Relaxed structures: P63/mmc Ta2GaC(0001) on I4/mcm W5Si3(101)

12 cells of Ta2GaC(0001) on 2 of W5Si3(101), with [1-210] along [010]; the film is strained by +3.3% and +0.5% in the plane and −1.9% along its normal. The learned potential PET-MAD placed the film on the substrate, for up to three pairs of terminations. DFT then relaxed up to 6 Å on each side of the interface, with the rest of the substrate held and the rest of the film rigid, and the same atoms of each slab alone.

The strained slab of P63/mmc Ta2GaC(0001) alone (24 C, 24 Ga and 48 Ta atoms), relaxed in r2SCAN+rVV10:
96
Lattice="-6.3779 7.169 0 -8.0583 -7.169 0 0 0 25.6" pbc="T T F"
Ta -8.637 -3.481 7.242
Ta -5.559 -2.883 7.242
Ta -10.762 -1.091 7.242
Ta -7.685 -0.494 7.242
Ta -4.607 0.104 7.242
Ta -1.53 0.701 7.242
Ta -12.889 1.299 7.242
Ta -9.811 1.896 7.242
Ta -6.733 2.494 7.242
Ta -3.656 3.091 7.242
Ta -8.859 4.883 7.242
Ta -5.782 5.481 7.242
C -8.234 -5.263 8.382
C -10.36 -2.874 8.382
C -7.282 -2.276 8.382
C -4.205 -1.679 8.382
C -12.486 -0.484 8.382
C -9.409 0.114 8.382
C -6.331 0.711 8.382
C -3.253 1.308 8.382
C -11.534 2.503 8.382
C -8.457 3.101 8.382
C -5.379 3.698 8.382
C -7.505 6.088 8.382
Ta -9.958 -4.656 9.606
Ta -6.88 -4.059 9.606
Ta -12.084 -2.267 9.606
Ta -9.006 -1.669 9.606
Ta -5.928 -1.072 9.606
Ta -2.851 -0.474 9.606
Ta -14.209 0.123 9.606
Ta -11.132 0.721 9.606
Ta -8.054 1.318 9.606
Ta -4.977 1.915 9.606
Ta -10.18 3.708 9.606
Ta -7.103 4.305 9.606
Ga -8.605 -3.454 11.74
Ga -5.527 -2.856 11.74
Ga -10.731 -1.064 11.74
Ga -7.653 -0.467 11.74
Ga -4.576 0.131 11.74
Ga -1.498 0.728 11.74
Ga -12.857 1.326 11.74
Ga -9.779 1.923 11.74
Ga -6.702 2.521 11.74
Ga -3.624 3.118 11.74
Ga -8.828 4.91 11.74
Ga -5.75 5.508 11.74
Ta -9.973 -4.668 13.861
Ta -6.896 -4.07 13.861
Ta -12.099 -2.278 13.861
Ta -9.021 -1.68 13.861
Ta -5.944 -1.083 13.861
Ta -2.866 -0.486 13.861
Ta -14.225 0.112 13.861
Ta -11.148 0.709 13.861
Ta -8.07 1.307 13.861
Ta -4.992 1.904 13.861
Ta -10.196 3.696 13.861
Ta -7.118 4.294 13.861
C -8.239 -5.269 15.084
C -10.365 -2.88 15.084
C -7.288 -2.282 15.084
C -4.21 -1.685 15.084
C -12.491 -0.49 15.084
C -9.414 0.108 15.084
C -6.336 0.705 15.084
C -3.258 1.303 15.084
C -11.54 2.497 15.084
C -8.462 3.095 15.084
C -5.385 3.692 15.084
C -7.51 6.082 15.084
Ta -8.634 -3.48 16.295
Ta -5.556 -2.882 16.295
Ta -10.76 -1.09 16.295
Ta -7.682 -0.493 16.295
Ta -4.605 0.105 16.295
Ta -1.527 0.702 16.295
Ta -12.886 1.3 16.295
Ta -9.808 1.897 16.295
Ta -6.731 2.494 16.295
Ta -3.653 3.092 16.295
Ta -8.857 4.884 16.295
Ta -5.779 5.482 16.295
Ga -9.983 -4.682 18.39
Ga -6.905 -4.085 18.39
Ga -12.109 -2.293 18.39
Ga -9.031 -1.695 18.39
Ga -5.954 -1.098 18.39
Ga -2.876 -0.501 18.39
Ga -14.235 0.097 18.39
Ga -11.157 0.694 18.39
Ga -8.08 1.292 18.39
Ga -5.002 1.889 18.39
Ga -10.206 3.681 18.39
Ga -7.128 4.279 18.39

The interface (24 C, 24 Ga, 36 Si, 48 Ta and 60 W atoms), relaxed in r2SCAN+rVV10:
192
Lattice="-6.3779 7.169 0 -8.0583 -7.169 0 0 0 38.4" pbc="T T F"
W -12.196 -1.437 6.527
W -4.978 -1.437 6.527
W -8.341 -4.058 7.045
Si -11.297 0.839 7.001
Si -4.079 0.839 7.001
W -7.501 3.111 7.045
Si -10.695 -3.228 7.299
Si -9.855 3.942 7.299
W -7.406 -6.56 7.44
W -6.566 0.61 7.44
W -9.525 -0.954 7.556
W -2.307 -0.954 7.556
Si -7.187 -1.914 7.72
Si -6.347 5.255 7.72
W -5.855 -4.089 7.827
W -5.015 3.08 7.827
W -9.319 1.664 8.344
W -2.1 1.664 8.344
W -12.075 -1.409 8.991
W -4.857 -1.409 8.991
Si -7.906 -4.857 9.428
Si -7.065 2.312 9.428
W -9.2 -2.684 9.566
W -8.36 4.485 9.566
W -7.449 -0.222 9.669
Si -10.651 3.366 9.735
Si -3.433 3.366 9.735
W -6.609 6.947 9.669
W -12.04 1.173 9.879
W -4.822 1.173 9.879
Si -10.044 -0.34 10.093
Si -2.826 -0.34 10.093
W -6.613 -3.002 10.511
W -5.773 4.167 10.511
W -9.17 1.805 11.155
W -1.952 1.805 11.155
Si -12.975 -0.846 11.566
Si -5.757 -0.846 11.566
W -10.972 -2.369 11.789
W -3.754 -2.369 11.789
Si -5.118 -4.553 11.905
W -8.307 -0.968 11.905
W -1.088 -0.968 11.905
Si -4.277 2.616 11.905
W -7.445 -5.653 12.021
W -6.605 1.516 12.021
Si -8.727 -3.497 12.265
Si -7.886 3.673 12.265
W -10.972 0.211 12.669
W -3.754 0.211 12.669
W -6.481 -2.895 13.331
W -5.641 4.274 13.331
Si -1.519 0.814 13.734
Si -8.732 0.811 13.755
W -10.003 2.974 14
W -2.791 2.988 13.999
W -9.184 -1.726 14.12
W -1.929 -1.716 14.115
Si -12.331 1.861 14.095
Si -5.121 1.854 14.092
W -13.704 -0.322 14.212
W -6.49 -0.318 14.228
Si -11.743 -1.83 14.499
Si -4.496 -1.823 14.487
W -8.29 -4.485 14.814
W -7.429 2.703 14.839
W -10.828 0.315 15.539
W -3.591 0.345 15.534
Si -7.434 -2.322 15.923
Si -6.561 4.831 15.96
W -5.419 -3.824 16.112
W -4.588 3.3 16.102
Si -13.155 1.098 16.301
Si -5.984 1.143 16.314
W -9.145 4.659 16.315
W -10.061 -2.406 16.365
W -8.282 0.054 16.379
W -1.025 0.063 16.379
Si -2.372 2.184 16.733
Si -9.665 2.125 16.788
W -5.421 -1.234 17.027
W -12.647 -1.218 17.174
W -8.143 -4.382 17.522
W -7.465 2.637 17.764
Si -3.108 -0.603 18.021
W -4.524 1.421 18.323
W -11.79 1.642 18.337
W -8.29 -1.837 18.443
Si -10.487 -0.584 18.446
Si -5.445 3.827 18.518
W -7.316 5.494 18.48
W -10.945 -3.341 18.563
Si -6.93 0.319 18.633
W -9.935 3.925 18.554
Si -7.745 -6.608 18.666
Si -6.15 -3.107 18.651
Ta -7.808 -4.44 20.528
Ta -8.993 0.98 20.499
Ta -3.737 -0.859 20.582
Ta -6.879 -1.412 20.744
Ta -12.061 0.363 20.73
Ta -5.912 1.602 20.678
Ta -2.878 2.176 20.711
Ta -8.017 3.945 20.727
Ta -4.777 -3.84 20.801
Ta -9.935 -2.012 20.768
Ta -4.933 4.651 20.806
Ta -0.69 -0.265 20.876
C -9.521 -3.809 21.906
C -6.504 -3.213 21.948
C -3.365 -2.603 21.942
C -8.56 -0.766 21.906
C -5.483 -0.184 21.868
C -2.452 0.356 21.901
C -10.692 1.527 21.913
C -7.671 2.145 21.887
C -4.549 2.802 21.916
C -7.387 -6.162 21.963
C -11.633 -1.402 22.005
C -6.691 5.144 22.022
Ta -9.137 -5.566 23.125
Ta -6.067 -4.978 23.132
Ta -8.176 -2.604 23.123
Ta -5.102 -1.971 23.116
Ta -10.266 -0.196 23.135
Ta -7.234 0.413 23.111
Ta -4.159 0.976 23.1
Ta -9.361 2.753 23.121
Ta -6.287 3.352 23.143
Ta -11.246 -3.209 23.158
Ta -2.067 -1.414 23.162
Ta -13.371 -0.797 23.187
Ga -7.777 -4.378 25.26
Ga -4.699 -3.78 25.26
Ga -9.903 -1.988 25.26
Ga -6.825 -1.391 25.26
Ga -3.748 -0.793 25.26
Ga -0.67 -0.196 25.26
Ga -12.029 0.402 25.26
Ga -8.951 0.999 25.26
Ga -5.873 1.596 25.26
Ga -2.796 2.194 25.26
Ga -7.999 3.986 25.26
Ga -4.922 4.584 25.26
Ta -9.145 -5.591 27.381
Ta -6.067 -4.994 27.381
Ta -11.271 -3.202 27.381
Ta -8.193 -2.604 27.381
Ta -5.116 -2.007 27.381
Ta -2.038 -1.41 27.381
Ta -13.397 -0.812 27.381
Ta -10.319 -0.215 27.381
Ta -7.242 0.383 27.381
Ta -4.164 0.98 27.381
Ta -9.368 2.772 27.381
Ta -6.29 3.37 27.381
C -7.411 -6.193 28.604
C -9.537 -3.804 28.604
C -6.459 -3.206 28.604
C -3.382 -2.609 28.604
C -11.663 -1.414 28.604
C -8.585 -0.816 28.604
C -5.508 -0.219 28.604
C -2.43 0.378 28.604
C -10.711 1.573 28.604
C -7.634 2.171 28.604
C -4.556 2.768 28.604
C -6.682 5.158 28.604
Ta -7.806 -4.404 29.815
Ta -4.728 -3.806 29.815
Ta -9.932 -2.014 29.815
Ta -6.854 -1.417 29.815
Ta -3.777 -0.819 29.815
Ta -0.699 -0.222 29.815
Ta -12.058 0.376 29.815
Ta -8.98 0.973 29.815
Ta -5.903 1.571 29.815
Ta -2.825 2.168 29.815
Ta -8.029 3.96 29.815
Ta -4.951 4.558 29.815
Ga -9.155 -5.606 31.91
Ga -6.077 -5.009 31.91
Ga -11.281 -3.217 31.91
Ga -8.203 -2.619 31.91
Ga -5.126 -2.022 31.91
Ga -2.048 -1.425 31.91
Ga -13.407 -0.827 31.91
Ga -10.329 -0.23 31.91
Ga -7.252 0.368 31.91
Ga -4.174 0.965 31.91
Ga -9.378 2.757 31.91
Ga -6.3 3.355 31.91

The interface (24 C, 24 Ga, 36 Si, 48 Ta and 60 W atoms), relaxed in r2SCAN+rVV10:
192
Lattice="-6.3779 7.169 0 -8.0583 -7.169 0 0 0 38.4" pbc="T T F"
Si -11.358 0.499 6.612
Si -4.14 0.499 6.612
Si -10.638 -3.115 6.803
Si -9.798 4.054 6.803
W -7.47 -6.614 6.923
W -6.63 0.555 6.923
W -9.298 -0.918 7.025
W -2.08 -0.918 7.025
Si -7.069 -2.124 7.193
Si -6.229 5.045 7.193
W -5.75 -4.333 7.255
W -4.91 2.836 7.255
W -9.392 1.658 7.758
W -2.174 1.658 7.758
W -12.055 -1.418 8.241
W -4.837 -1.419 8.241
Si -7.926 -4.871 8.691
Si -7.086 2.299 8.691
W -9.175 -2.702 9.009
W -8.334 4.467 9.009
Si -4.254 -3.769 9.113
W -7.416 -0.255 9.078
Si -3.414 3.4 9.113
W -6.576 6.914 9.078
W -12.006 1.165 9.262
W -4.788 1.165 9.262
Si -10.058 -0.366 9.46
Si -2.84 -0.366 9.46
W -6.613 -3.022 9.845
W -5.773 4.147 9.845
W -9.174 1.792 10.499
W -1.956 1.792 10.499
Si -12.953 -0.863 10.919
Si -5.735 -0.864 10.919
W -10.969 -2.364 11.162
W -3.751 -2.364 11.162
Si -5.115 -4.547 11.29
W -8.303 -0.962 11.28
W -1.085 -0.962 11.28
Si -4.275 2.623 11.29
W -7.445 -5.655 11.366
W -6.605 1.514 11.366
Si -8.727 -3.497 11.636
Si -7.886 3.673 11.636
W -10.972 0.211 12.04
W -3.754 0.211 12.04
W -6.481 -2.895 12.703
W -5.641 4.274 12.703
Si -8.727 0.812 13.107
Si -1.508 0.812 13.107
W -10.008 2.969 13.351
W -2.79 2.969 13.351
Si -5.958 -5.3 13.467
W -9.147 -1.716 13.467
W -1.929 -1.716 13.467
Si -5.118 1.869 13.467
W -13.681 -0.303 13.552
W -6.476 -0.293 13.552
Si -11.678 -1.84 13.801
Si -4.47 -1.823 13.775
W -8.291 -4.487 14.208
W -7.443 2.677 14.185
W -10.815 0.33 14.886
W -3.578 0.345 14.872
Si -6.63 4.789 15.349
Si -7.489 -2.358 15.367
W -5.422 -3.838 15.494
W -4.559 3.309 15.509
Si -6.791 -6.003 15.688
W -1 0.026 15.748
Si -5.958 1.147 15.703
W -9.174 4.674 15.682
W -10.012 -2.48 15.764
W -8.246 0.046 15.755
Si -9.584 2.199 15.976
Si -2.331 2.211 16.03
W -5.432 -1.259 16.178
W -12.657 -1.248 16.197
W -7.344 2.816 17.026
W -8.11 -4.324 17.08
Si -3.118 -0.735 17.418
Si -10.387 -0.777 17.628
W -4.449 1.369 17.775
W -11.734 1.496 17.804
W -3.619 -3.202 17.996
W -8.06 -1.651 18.024
W -7.272 5.412 18.005
Si -7.581 -6.656 18.17
W -10.901 -3.392 18.161
W -1.812 1.129 18.321
Si -6.198 -3.384 18.439
W -9.245 1.337 18.352
Si -6.913 0.673 18.468
Si -5.529 3.436 18.642
W -12.575 -1.39 18.686
W -5.282 -1.131 18.684
Ta -7.696 3.707 20.436
Ta -7.456 -4.68 20.469
Ta -3.292 -1.029 20.451
Ta -10.791 3.103 20.495
Ta -9.654 -2.193 20.555
Ta -11.669 0.196 20.633
Ta -6.699 6.709 20.595
Ta -8.551 0.674 20.742
Ta -5.525 1.325 20.678
Ta -2.525 1.994 20.669
Ta -6.603 -1.693 20.783
Ta -4.57 4.327 20.846
C -9.392 4.326 21.715
C -9.171 -3.997 21.761
C -6.109 -3.484 21.827
C -2.053 0.174 21.814
C -13.417 0.768 21.798
C -10.316 1.355 21.848
C -7.254 1.968 21.845
C -6.364 4.914 21.827
C -11.287 -1.6 21.933
C -8.287 -1.082 21.943
C -5.131 -0.48 21.86
C -4.222 2.514 21.935
Ta -8.763 -5.803 23.008
Ta -7.83 -2.879 23.047
Ta -4.704 -2.255 22.996
Ta -3.785 0.711 23.049
Ta -12.079 1.971 23.024
Ta -9 2.59 23.009
Ta -8.064 5.535 23
Ta -10.87 -3.435 23.082
Ta -13.058 -0.997 23.064
Ta -9.966 -0.427 23.101
Ta -6.872 0.152 23.099
Ta -5.971 3.149 23.085
Ga -7.423 -4.612 25.175
Ga -9.549 -2.222 25.175
Ga -6.472 -1.625 25.175
Ga -3.394 -1.028 25.175
Ga -11.675 0.167 25.175
Ga -8.598 0.765 25.175
Ga -5.52 1.362 25.175
Ga -2.442 1.959 25.175
Ga -10.724 3.154 25.175
Ga -7.646 3.752 25.175
Ga -4.568 4.349 25.175
Ga -6.694 6.739 25.175
Ta -8.791 -5.826 27.297
Ta -10.917 -3.436 27.297
Ta -7.84 -2.839 27.297
Ta -4.762 -2.241 27.297
Ta -13.043 -1.047 27.297
Ta -9.966 -0.449 27.297
Ta -6.888 0.148 27.297
Ta -3.811 0.746 27.297
Ta -12.092 1.94 27.297
Ta -9.014 2.538 27.297
Ta -5.937 3.135 27.297
Ta -8.063 5.525 27.297
C -9.184 -4.038 28.52
C -6.106 -3.441 28.52
C -11.31 -1.648 28.52
C -8.232 -1.051 28.52
C -5.154 -0.454 28.52
C -2.077 0.144 28.52
C -13.436 0.741 28.52
C -10.358 1.339 28.52
C -7.28 1.936 28.52
C -4.203 2.534 28.52
C -9.406 4.326 28.52
C -6.329 4.923 28.52
Ta -7.452 -4.638 29.731
Ta -9.578 -2.249 29.731
Ta -6.501 -1.651 29.731
Ta -3.423 -1.054 29.731
Ta -11.704 0.141 29.731
Ta -8.627 0.739 29.731
Ta -5.549 1.336 29.731
Ta -2.472 1.933 29.731
Ta -10.753 3.128 29.731
Ta -7.675 3.726 29.731
Ta -4.598 4.323 29.731
Ta -6.724 6.713 29.731
Ga -8.801 -5.841 31.825
Ga -10.927 -3.451 31.825
Ga -7.85 -2.854 31.825
Ga -4.772 -2.256 31.825
Ga -13.053 -1.062 31.825
Ga -9.976 -0.464 31.825
Ga -6.898 0.133 31.825
Ga -3.821 0.731 31.825
Ga -12.102 1.925 31.825
Ga -9.024 2.523 31.825
Ga -5.947 3.12 31.825
Ga -8.073 5.51 31.825
